Relaxed structures: Mg3CdSe4

In Mg3CdSe4, one Se atom in 16 was replaced by P, As or Sb. All runs used one cell of 32 atoms, in which the atoms and the lattice relaxed.

P substituting for Se in Mg3CdSe4 (P-43m), 1 in 16, relaxed in r2SCAN:
{"group": "R3m", "cell": {"a": 16.939, "c": 10.359}, "sites": [["Cd", "3a", 0, 0, 0.0166], ["Cd", "9b", 0.0007, 0.5004, 0.9991], ["Mg", "9b", 0.0829, 0.1658, 0.6664], ["Mg", "9b", 0.1639, 0.0819, 0.3308], ["Mg", "18c", 0, 0.2494, 0.9993], ["P", "3a", 0, 0, 0.2588], ["Se", "9b", 0.0005, 0.5003, 0.2554], ["Se", "9b", 0.0843, 0.1686, 0.9153], ["Se", "9b", 0.1633, 0.0816, 0.5809], ["Se", "18c", 0.0851, 0.4144, 0.9142]]}

P substituting for Se in Mg3CdSe4 (P-43m), 1 in 16, relaxed in PBEsol:
{"group": "R3m", "cell": {"a": 16.874, "c": 10.325}, "sites": [["Cd", "3a", 0, 0, 0.0169], ["Cd", "9b", 0.0008, 0.5004, 0.9991], ["Mg", "9b", 0.0829, 0.1659, 0.6662], ["Mg", "9b", 0.1633, 0.0817, 0.3307], ["Mg", "18c", 0.0001, 0.2493, 0.9995], ["P", "3a", 0, 0, 0.2575], ["Se", "9b", 0.0004, 0.5002, 0.2542], ["Se", "9b", 0.0838, 0.1677, 0.9154], ["Se", "9b", 0.1641, 0.0821, 0.5813], ["Se", "18c", 0.0849, 0.4148, 0.9147]]}

P substituting for Se in Mg3CdSe4 (P-43m), 1 in 16, relaxed in r2SCAN+rVV10:
{"group": "R3m", "cell": {"a": 16.875, "c": 10.319}, "sites": [["Cd", "3a", 0, 0, 0.0165], ["Cd", "9b", 0.0008, 0.5004, 0.9991], ["Mg", "9b", 0.0829, 0.1658, 0.6663], ["Mg", "9b", 0.164, 0.082, 0.3308], ["Mg", "18c", 0, 0.2494, 0.9993], ["P", "3a", 0, 0, 0.259], ["Se", "9b", 0.0005, 0.5003, 0.2554], ["Se", "9b", 0.0842, 0.1685, 0.9152], ["Se", "9b", 0.1634, 0.0817, 0.5809], ["Se", "18c", 0.0851, 0.4144, 0.9143]]}

P substituting for Se in Mg3CdSe4 (P-43m), 1 in 16, relaxed in HSE06 (doubtful: a missing or small moment may come from starting with too little spin, or none):
{"group": "R3m", "cell": {"a": 17.023, "c": 10.297}, "sites": [["Cd", "3a", 0, 0, 0.0096], ["Cd", "9b", 0.0005, 0.5002, 0.9978], ["Mg", "9b", 0.0828, 0.1657, 0.6656], ["Mg", "9b", 0.1646, 0.0823, 0.3268], ["Mg", "18c", 0.0834, 0.4162, 0.6664], ["P", "3a", 0, 0, 0.2649], ["Se", "9b", 0.0007, 0.5003, 0.2561], ["Se", "9b", 0.0844, 0.1688, 0.9184], ["Se", "9b", 0.1627, 0.0814, 0.5806], ["Se", "18c", 0.0843, 0.4137, 0.9153]]}

As substituting for Se in Mg3CdSe4 (P-43m), 1 in 16, relaxed in r2SCAN:
{"group": "R3m", "cell": {"a": 16.98, "c": 10.37}, "sites": [["As", "3a", 0, 0, 0.2603], ["Cd", "3a", 0, 0, 0.0097], ["Cd", "9b", 0.0009, 0.5005, 0.9998], ["Mg", "9b", 0.0831, 0.1661, 0.6657], ["Mg", "9b", 0.1686, 0.0843, 0.3325], ["Mg", "18c", 0.0843, 0.4173, 0.6659], ["Se", "9b", 0.0004, 0.5002, 0.2557], ["Se", "9b", 0.0847, 0.1695, 0.9144], ["Se", "9b", 0.1637, 0.0818, 0.5819], ["Se", "18c", 0.084, 0.4136, 0.9141]]}

As substituting for Se in Mg3CdSe4 (P-43m), 1 in 16, relaxed in PBEsol:
{"group": "R3m", "cell": {"a": 16.918, "c": 10.337}, "sites": [["As", "3a", 0, 0, 0.2591], ["Cd", "3a", 0, 0, 0.0097], ["Cd", "9b", 0.0007, 0.5004, 0.0001], ["Mg", "9b", 0.0831, 0.1662, 0.6655], ["Mg", "9b", 0.1686, 0.0843, 0.3326], ["Mg", "18c", 0.0843, 0.4174, 0.6659], ["Se", "9b", 0.0003, 0.5001, 0.2547], ["Se", "9b", 0.0843, 0.1687, 0.9145], ["Se", "9b", 0.1644, 0.0822, 0.5822], ["Se", "18c", 0.0836, 0.4141, 0.9145]]}

As substituting for Se in Mg3CdSe4 (P-43m), 1 in 16, relaxed in r2SCAN+rVV10:
{"group": "R3m", "cell": {"a": 16.916, "c": 10.331}, "sites": [["As", "3a", 0, 0, 0.2606], ["Cd", "3a", 0, 0, 0.0097], ["Cd", "9b", 0.001, 0.5005, 0.9998], ["Mg", "9b", 0.083, 0.1661, 0.6656], ["Mg", "9b", 0.1687, 0.0844, 0.3325], ["Mg", "18c", 0.0844, 0.4173, 0.6659], ["Se", "9b", 0.0004, 0.5002, 0.2556], ["Se", "9b", 0.0847, 0.1694, 0.9144], ["Se", "9b", 0.1637, 0.0819, 0.5819], ["Se", "18c", 0.0839, 0.4136, 0.9141]]}

As substituting for Se in Mg3CdSe4 (P-43m), 1 in 16, relaxed in HSE06 (doubtful: a missing or small moment may come from starting with too little spin, or none):
{"group": "R3m", "cell": {"a": 17.069, "c": 10.307}, "sites": [["As", "3a", 0, 0, 0.2679], ["Cd", "3a", 0, 0, 0.0012], ["Cd", "9b", 0.0008, 0.5004, 0.9983], ["Mg", "9b", 0.0829, 0.1657, 0.6651], ["Mg", "9b", 0.1693, 0.0847, 0.3282], ["Mg", "18c", 0.0839, 0.416, 0.6664], ["Se", "9b", 0.0009, 0.5005, 0.2562], ["Se", "9b", 0.0847, 0.1695, 0.918], ["Se", "9b", 0.1631, 0.0816, 0.5816], ["Se", "18c", 0.083, 0.4126, 0.9151]]}

Sb substituting for Se in Mg3CdSe4 (P-43m), 1 in 16, spin-polarized, relaxed in r2SCAN:
{"group": "R3m", "cell": {"a": 17.133, "c": 10.338}, "sites": [["Cd", "3a", 0, 0, 0.9827], ["Cd", "9b", 0.0016, 0.5008, 0.9998], ["Mg", "9b", 0.0832, 0.1664, 0.6639], ["Mg", "9b", 0.1793, 0.0896, 0.3333], ["Mg", "18c", 0.0852, 0.4161, 0.6668], ["Sb", "3a", 0, 0, 0.2658], ["Se", "9b", 0.0009, 0.5005, 0.2565], ["Se", "9b", 0.0858, 0.1716, 0.9154], ["Se", "9b", 0.1643, 0.0822, 0.5842], ["Se", "18c", 0.0805, 0.4103, 0.9152]]}

Sb substituting for Se in Mg3CdSe4 (P-43m), 1 in 16, spin-polarized, relaxed in PBEsol:
{"group": "R3m", "cell": {"a": 16.995, "c": 10.392}, "sites": [["Cd", "3a", 0, 0, 0.9948], ["Cd", "9b", 0.0016, 0.5008, 0.0021], ["Mg", "9b", 0.0833, 0.1667, 0.6642], ["Mg", "9b", 0.1799, 0.0899, 0.3385], ["Mg", "18c", 0.0854, 0.4175, 0.6657], ["Sb", "3a", 0, 0, 0.2585], ["Se", "9b", 0.0004, 0.5002, 0.2549], ["Se", "9b", 0.0854, 0.1707, 0.9116], ["Se", "9b", 0.1656, 0.0828, 0.5851], ["Se", "18c", 0.0812, 0.4123, 0.9139]]}

Sb substituting for Se in Mg3CdSe4 (P-43m), 1 in 16, spin-polarized, relaxed in r2SCAN+rVV10:
{"group": "R3m", "cell": {"a": 17.073, "c": 10.292}, "sites": [["Cd", "3a", 0, 0, 0.9826], ["Cd", "9b", 0.0017, 0.5009, 0.9997], ["Mg", "9b", 0.0832, 0.1663, 0.6638], ["Mg", "9b", 0.1794, 0.0897, 0.3333], ["Mg", "18c", 0.0854, 0.4162, 0.6668], ["Sb", "3a", 0, 0, 0.2657], ["Se", "9b", 0.001, 0.5005, 0.2566], ["Se", "9b", 0.0858, 0.1716, 0.9155], ["Se", "9b", 0.1644, 0.0822, 0.5843], ["Se", "18c", 0.0804, 0.4103, 0.9153]]}

Sb substituting for Se in Mg3CdSe4 (P-43m), 1 in 16, spin-polarized, relaxed in HSE06:
{"group": "R3m", "cell": {"a": 17.152, "c": 10.358}, "sites": [["Cd", "3a", 0, 0, 0.9802], ["Cd", "9b", 0.0013, 0.5007, 0.0002], ["Mg", "9b", 0.0832, 0.1664, 0.6639], ["Mg", "9b", 0.1794, 0.0897, 0.3334], ["Mg", "18c", 0.0852, 0.416, 0.6669], ["Sb", "3a", 0, 0, 0.2669], ["Se", "9b", 0.0009, 0.5005, 0.2565], ["Se", "9b", 0.0858, 0.1716, 0.9153], ["Se", "9b", 0.1644, 0.0822, 0.5842], ["Se", "18c", 0.0805, 0.4105, 0.9152]]}
